Relaxed structures: Fm-3m CaS(100) on Pmc21 InGaN2(100) [wurtzite (11-20)]

2 cells of CaS(100) on 1 of InGaN2(100), with [010] along [001]; the film is strained by +2.9% and −4.1% in the plane and +0.5% along its normal. The learned potential PET-MAD placed the film on the substrate, for up to three pairs of terminations. DFT then relaxed up to 6 Å on each side of the interface, with the rest of the substrate held and the rest of the film rigid, and the same atoms of each slab alone.

The interface (14 Ca, 14 Ga, 14 In, 28 N and 14 S atoms), relaxed in r2SCAN+rVV10:
84
Lattice="5.4497 0 0 0 5.8485 0 0 0 56" pbc="T T F"
N 1.891 2.066 7.374
N 4.616 3.784 7.37
Ga 0.09 2.215 7.697
Ga 2.816 3.635 7.696
In 2.705 0.974 9.009
In 5.43 4.876 9.007
N 4.872 1.088 9.114
N 2.149 4.763 9.114
N 1.956 2.067 10.736
N 4.682 3.783 10.734
Ga 0.01 2.002 10.787
Ga 2.736 3.847 10.786
In 2.726 1.012 12.422
N 4.896 1.078 12.422
In 0.001 4.837 12.422
N 2.172 4.771 12.422
Ga 0.007 1.987 14.092
N 1.951 2.085 14.092
N 4.676 3.763 14.092
Ga 2.732 3.862 14.092
In 2.726 1.012 15.763
N 4.896 1.078 15.763
In 0.001 4.837 15.763
N 2.172 4.771 15.763
Ga 0.007 1.987 17.433
N 1.951 2.085 17.433
N 4.676 3.763 17.433
Ga 2.732 3.862 17.433
In 2.726 1.012 19.104
N 4.896 1.078 19.104
In 0.001 4.837 19.104
N 2.172 4.771 19.104
Ga 0.007 1.987 20.774
N 1.951 2.085 20.774
N 4.676 3.763 20.774
Ga 2.732 3.862 20.774
In 2.726 1.012 22.445
N 4.896 1.078 22.445
In 0.001 4.837 22.445
N 2.172 4.771 22.445
Ga 0.007 1.987 24.116
N 1.951 2.085 24.116
N 4.676 3.763 24.116
Ga 2.732 3.862 24.116
In 2.725 1.014 25.785
N 4.896 1.077 25.769
In 0 4.834 25.785
N 2.172 4.771 25.769
Ga 5.446 1.971 27.457
N 1.944 2.096 27.472
N 4.668 3.751 27.472
Ga 2.721 3.876 27.457
In 2.765 0.968 29.056
N 4.898 1.083 29.077
N 2.174 4.764 29.077
In 0.04 4.878 29.056
Ca 5.093 1.486 31.4
Ca 2.368 4.358 31.4
S 2.354 1.495 31.551
S 5.079 4.349 31.551
S 5.104 1.458 34.344
S 2.379 4.384 34.344
Ca 2.38 1.456 34.381
Ca 5.104 4.386 34.381
S 2.379 1.459 37.202
Ca 5.104 1.459 37.202
Ca 2.379 4.383 37.202
S 5.104 4.383 37.202
Ca 2.379 1.459 40.059
S 5.104 1.459 40.059
S 2.379 4.383 40.059
Ca 5.104 4.383 40.059
S 2.379 1.459 42.916
Ca 5.104 1.459 42.916
Ca 2.379 4.383 42.916
S 5.104 4.383 42.916
S 5.104 1.458 45.745
S 2.379 4.383 45.745
Ca 2.38 1.46 45.781
Ca 5.104 4.385 45.781
Ca 5.106 1.458 48.546
Ca 2.382 4.382 48.546
S 2.382 1.459 48.63
S 5.107 4.383 48.63

The strained slab of Fm-3m CaS(100) alone (14 Ca and 14 S atoms), relaxed in r2SCAN+rVV10:
28
Lattice="5.4497 0 0 0 5.8485 0 0 0 30.24" pbc="T T F"
S 2.38 1.455 6.547
S 5.104 4.38 6.547
Ca 5.104 1.456 6.644
Ca 2.38 4.378 6.644
Ca 2.378 1.457 9.406
S 5.103 1.457 9.429
S 2.378 4.381 9.429
Ca 5.103 4.38 9.406
S 2.377 1.458 12.264
Ca 5.102 1.458 12.264
Ca 2.377 4.383 12.264
S 5.102 4.383 12.264
Ca 2.377 1.458 15.121
S 5.102 1.458 15.121
S 2.377 4.383 15.121
Ca 5.102 4.383 15.121
S 2.377 1.458 17.979
Ca 5.102 1.458 17.979
Ca 2.377 4.383 17.979
S 5.102 4.383 17.979
Ca 2.378 1.46 20.843
S 5.103 1.458 20.808
S 2.378 4.382 20.808
Ca 5.103 4.384 20.843
Ca 5.105 1.457 23.608
Ca 2.38 4.381 23.608
S 2.381 1.458 23.693
S 5.105 4.382 23.693

The interface (14 Ca, 14 Ga, 14 In, 28 N and 14 S atoms), relaxed in r2SCAN+rVV10:
84
Lattice="5.4497 0 0 0 5.8485 0 0 0 56" pbc="T T F"
N 4.89 1.085 7.49
N 2.165 4.765 7.491
In 2.839 0.889 7.599
In 0.112 4.96 7.596
Ga 0.002 1.978 9.108
N 1.946 2.096 9.101
N 4.671 3.754 9.099
Ga 2.727 3.872 9.108
In 2.729 1.014 10.808
N 4.904 1.08 10.807
In 0.004 4.834 10.807
N 2.178 4.769 10.808
Ga 0.007 1.987 12.468
N 1.951 2.085 12.468
N 4.676 3.763 12.468
Ga 2.732 3.862 12.468
In 2.726 1.012 14.138
N 4.896 1.078 14.138
In 0.001 4.837 14.138
N 2.172 4.771 14.138
Ga 0.007 1.987 15.809
N 1.951 2.085 15.809
N 4.676 3.763 15.809
Ga 2.732 3.862 15.809
In 2.726 1.012 17.48
N 4.896 1.078 17.48
In 0.001 4.837 17.48
N 2.172 4.771 17.48
Ga 0.007 1.987 19.15
N 1.951 2.085 19.15
N 4.676 3.763 19.15
Ga 2.732 3.862 19.15
In 2.726 1.012 20.821
N 4.896 1.078 20.821
In 0.001 4.837 20.821
N 2.172 4.771 20.821
Ga 0.007 1.987 22.491
N 1.951 2.085 22.491
N 4.676 3.763 22.491
Ga 2.732 3.862 22.491
In 2.726 1.012 24.162
N 4.896 1.078 24.162
In 0.001 4.837 24.162
N 2.172 4.771 24.162
Ga 0.009 2 25.812
N 1.953 2.074 25.838
Ga 2.734 3.849 25.812
N 4.678 3.774 25.837
In 2.717 0.986 27.533
N 4.877 1.082 27.472
N 2.152 4.765 27.472
In 5.441 4.861 27.533
Ga 0.035 2.098 29.012
Ga 2.759 3.749 29.012
N 1.923 2.055 29.161
N 4.648 3.792 29.161
S 4.937 1.379 31.346
S 2.212 4.467 31.346
Ca 2.219 1.46 31.371
Ca 4.944 4.386 31.371
S 2.239 1.472 34.235
Ca 4.965 1.456 34.231
Ca 2.24 4.39 34.231
S 4.964 4.374 34.235
Ca 2.239 1.461 37.072
S 4.964 1.461 37.072
S 2.239 4.385 37.072
Ca 4.964 4.385 37.072
S 2.239 1.461 39.929
Ca 4.964 1.461 39.929
Ca 2.239 4.385 39.929
S 4.964 4.385 39.929
Ca 2.239 1.461 42.787
S 4.964 1.461 42.787
S 2.239 4.385 42.787
Ca 4.964 4.385 42.787
S 2.24 1.46 45.616
S 4.965 4.385 45.616
Ca 4.965 1.462 45.651
Ca 2.24 4.386 45.651
Ca 2.242 1.459 48.416
Ca 4.967 4.383 48.416
S 4.967 1.46 48.501
S 2.242 4.385 48.501
